Relaxed crystal structures

CsAg2TaSe4 (Ama2), relaxed in r2SCAN+rVV10:
{"group": "Ama2", "cell": {"a": 8.04, "b": 19.925, "c": 6.115}, "sites": [["Cs", "4b", 0.25, 0.18, 0], ["Ag", "4a", 0, 0, 0.2994], ["Ag", "4b", 0.25, 0.3859, 0.246], ["Ta", "4b", 0.25, 0.3865, 0.7461], ["Se", "4b", 0.25, 0.287, 0.5254], ["Se", "4b", 0.25, 0.4883, 0.5169], ["Se", "8c", -0.0004, 0.3804, 0.9714]]}

CsCu2TaSe4 (Ama2), relaxed in r2SCAN+rVV10:
{"group": "Ama2", "cell": {"a": 7.754, "b": 19.656, "c": 5.697}, "sites": [["Cs", "4b", 0.25, 0.184, 0], ["Cu", "4a", 0, 0, 0.2637], ["Cu", "4b", 0.25, 0.3978, 0.2497], ["Ta", "4b", 0.25, 0.3953, 0.7502], ["Se", "4b", 0.25, 0.2973, 0.4979], ["Se", "4b", 0.25, 0.4974, 0.5038], ["Se", "8c", 0.0036, 0.1031, 0.4981]]}
